Relaxed surfaces of Li2Mg3SiHg3S9 (Cm)

Miller indices refer to the conventional cell with roughly a = 13.2 Å, b = 12.0 Å, c = 5.7 Å, beta = 115.1°. A slab's termination, or an adsorbate's site, needn't be the most stable one. Unless it was free, the lattice is the bulk crystal's, which may come from another functional.

A (010) slab (6 Hg, 4 Li, 6 Mg, 18 S and 2 Si atoms), relaxed in r2SCAN with the first 12 atoms held:
36
Lattice="5.7101 0 0 -0.0941 11.9329 0 0 0 24.6649" pbc="T T F"
S 4.428 0.091 11.083
Li 2.834 1.999 11.202
S 4.124 4.025 11.227
Mg 2.791 6.014 11.402
Hg 2.685 9.945 11.434
S 4.217 7.96 11.519
S 1.408 1.994 13.146
Hg 5.587 3.978 13.231
Mg 5.693 0.048 13.263
S 1.222 9.992 13.438
Li 5.642 7.966 13.463
S 1.526 6.057 13.582
S 4.084 7.952 7.05
S 4.207 3.99 7.242
S 4.546 0.159 7.553
Li 3.02 2.056 7.645
Mg 2.961 5.892 7.652
Hg 3.081 10.023 7.842
Mg 5.523 3.922 9.215
Si 5.688 0.133 9.33
S 1.236 1.833 9.334
Hg 5.251 7.749 9.256
S 1.035 10.207 9.339
S 1.329 5.917 9.426
S 4.138 11.883 15.238
S 3.937 4.241 15.326
Si 2.786 6.099 15.335
S 4.044 7.8 15.331
Hg 2.443 1.783 15.409
Mg 2.62 9.888 15.449
Hg 0.273 4.057 16.823
Li 0.118 8.022 17.019
Mg 0.059 11.858 17.013
S 1.643 6.126 17.112
S 1.305 9.957 17.423
S 1.276 1.985 17.615

A (100) slab (6 Hg, 4 Li, 6 Mg, 18 S and 2 Si atoms), relaxed in r2SCAN with the first 12 atoms held:
36
Lattice="5.7101 0 0 0 11.9727 0 0 0 24.2958" pbc="T T F"
Hg 5.432 0 10.971
S 4.117 5.986 10.982
S 4.311 2.179 11.164
Li 0.026 4.123 11.169
Li 0.026 7.849 11.169
S 4.311 9.793 11.164
Hg 2.779 2.095 13.148
Mg 2.82 5.986 13.126
Hg 2.779 9.878 13.148
S 1.316 4.098 13.195
S 1.316 7.874 13.195
S 1.186 0 13.429
S 4.171 1.975 7.042
S 4.171 9.998 7.042
S 4.021 5.986 7.411
Mg 5.422 0 7.546
Hg 5.485 3.824 7.817
Hg 5.485 8.148 7.817
S 1.568 0 9.028
Mg 2.95 2.017 9.203
Si 2.955 5.986 9.245
Mg 2.95 9.956 9.203
S 1.687 4.216 9.301
S 1.687 7.757 9.301
S 4.321 5.986 14.996
S 4.421 1.761 15.146
S 4.421 10.212 15.146
Si 5.672 0 15.236
Mg 5.692 3.992 15.286
Mg 5.692 7.981 15.286
Li 2.629 1.865 16.834
Li 2.629 10.108 16.834
S 1.098 0 16.939
Hg 1.719 5.986 17.237
S 1.304 3.698 17.266
S 1.304 8.275 17.266

A (31-1) slab (9 Hg, 6 Li, 9 Mg, 27 S and 3 Si atoms), relaxed in r2SCAN with the first 20 atoms held:
54
Lattice="8.9363 0 0 2.7703 11.7444 0 0 0 25.8201" pbc="T T F"
S 7.183 4.407 10.887
S 6.06 0.531 11.047
Mg 5.329 2.804 11.412
S 8.207 8.285 11.377
Li 6.335 6.649 11.507
Mg 7.186 10.587 11.503
S 0.738 1.929 12.374
S 2.441 9.372 12.442
S 1.607 5.956 12.509
Hg 7.909 0.171 12.662
Li 8.831 4.161 12.717
Si 9.792 7.955 12.8
Hg 2.691 1.278 13.718
S 4.506 3.105 13.729
S 5.385 6.802 13.707
S 6.428 10.763 13.789
Hg 4.549 9.118 14.022
Mg 3.507 5.347 14.05
S 9.037 8.157 14.774
S 7.914 4.281 14.933
S 7.131 8.7 6.697
S 6.508 4.414 7.385
Hg 9.246 9.317 7.488
S 2.41 10.171 8.021
Mg 7.019 6.692 8.076
Mg 5.397 9.39 8.241
S 9.307 5.694 8.437
S 8.879 2.189 8.534
Li 4.653 4.887 8.671
Si 7.955 4.041 8.882
Li 7.48 0.411 9.136
S 4.908 7.239 9.373
S 3.5 3.232 9.834
S 5.315 11.024 9.95
Mg 1.693 1.599 10.147
Hg 3.185 9.098 10.148
Hg 2.042 5.177 10.176
S 7.289 0.3 15.166
Mg 6.293 2.6 15.445
Mg 7.164 6.547 15.376
Li 8.203 10.381 15.472
Hg 0.961 3.442 16.11
S 1.73 1.155 16.333
S 2.448 5.514 16.269
S 3.39 9.655 16.317
Li 10.701 7.837 16.488
Si 11.63 11.738 16.692
Hg 4.611 5.012 17.338
Mg 5.475 9.153 17.479
S 6.241 6.899 17.576
S 5.869 2.949 17.835
S 7.567 10.151 17.792
Hg 5.126 0.706 17.936
S 8.134 0.172 18.545

A (132) slab (18 Hg, 12 Li, 18 Mg, 54 S and 6 Si atoms), relaxed in r2SCAN with the first 36 atoms held:
108
Lattice="11.9998 0 0 -0.1064 16.9038 0 0 0 24.8805" pbc="T T F"
S 7.954 1.218 11.182
S 3.853 12.729 11.336
Hg 5.917 2.896 11.389
Hg 10.215 2.96 11.38
S -0.004 6.943 11.444
S 7.601 7.166 11.434
S 7.748 12.813 11.406
Mg 9.786 14.109 11.435
Li 5.763 14.182 11.428
Mg 1.924 2.746 11.502
S 4.103 7.178 11.454
Si 5.837 8.403 11.452
Hg 9.981 8.391 11.489
Mg 1.878 14.111 11.479
S 0.003 1.285 11.592
Li 1.931 8.36 11.562
S 11.83 12.719 11.557
S 3.888 1.176 11.688
S 5.874 9.673 13.193
S 1.88 4.28 13.347
S 5.775 4.365 13.417
Li 3.79 5.733 13.439
Mg 7.812 5.661 13.446
Hg 3.838 11.351 13.4
Hg 8.135 11.415 13.391
S 5.521 15.621 13.445
Mg 11.904 5.662 13.49
Mg 11.843 11.201 13.513
S 9.916 15.398 13.455
S 2.023 15.633 13.465
Hg 7.901 16.846 13.5
Si 3.757 16.858 13.463
S 9.857 4.27 13.568
S 9.922 9.74 13.603
Li 11.851 16.815 13.573
S 1.808 9.631 13.699
S 7.856 12.609 7.004
S 11.847 12.884 7.037
S 0.062 1.262 7.095
S 4.105 1.005 7.246
S 4.007 6.873 7.247
S 8.15 7.267 7.337
S 11.667 7.284 7.51
S 3.983 12.566 7.46
Li 9.773 13.942 7.464
S 8.099 1.083 7.688
Li 5.951 8.24 7.703
Mg 1.947 13.773 7.674
Mg 5.97 13.824 7.737
Mg 5.982 2.221 7.91
Hg 2.286 2.399 7.891
Hg 10.471 2.721 8.004
Si 9.863 8.099 8.009
Hg 2.6 8.435 8.236
Hg 0.003 11.741 9.138
S 5.902 4.196 9.233
S 9.855 9.781 9.244
Hg 7.801 11.656 9.207
Li 7.71 5.771 9.302
Hg 0.109 0.029 9.351
S 9.747 4.48 9.429
Mg 3.984 5.662 9.353
Mg 11.872 5.692 9.397
S 1.972 15.392 9.438
S 6.117 15.608 9.449
S 9.639 15.56 9.429
Li 3.923 16.772 9.405
Si 7.89 16.81 9.433
S 1.909 4.266 9.532
Mg 3.898 11.242 9.481
S 5.85 9.647 9.701
S 1.806 10.007 9.792
S 3.758 1.357 15.093
S 3.542 7.136 15.438
S -0.07 12.787 15.371
S 7.964 6.969 15.459
S 0.063 7.112 15.498
Si 1.76 8.398 15.488
S 3.775 12.82 15.474
Mg 9.871 14.097 15.487
S 11.841 1.336 15.6
S 7.86 1.382 15.553
Hg 6.052 3.116 15.569
Hg 5.91 8.336 15.554
S 7.83 12.693 15.64
Mg 5.819 14.114 15.599
Li 1.844 14.263 15.618
Mg 9.812 2.847 15.661
Hg 1.763 3.654 15.658
Li 9.909 8.358 15.717
Hg 4.474 16.777 16.758
Hg 3.864 10.86 16.915
Hg 11.225 11.071 16.857
Si 11.798 16.613 16.878
Mg 7.895 5.338 17.225
Mg 7.791 10.798 17.174
Mg 3.711 5.5 17.292
S 1.716 9.524 17.258
Li 7.847 16.73 17.342
S 10.052 15.65 17.429
Li 11.837 5.491 17.487
S 1.544 15.844 17.501
S 9.892 4.223 17.575
S 5.753 4.377 17.709
S 5.796 9.62 17.743
S 5.955 15.286 17.734
S 1.837 4.21 17.94
S 9.714 9.599 17.852
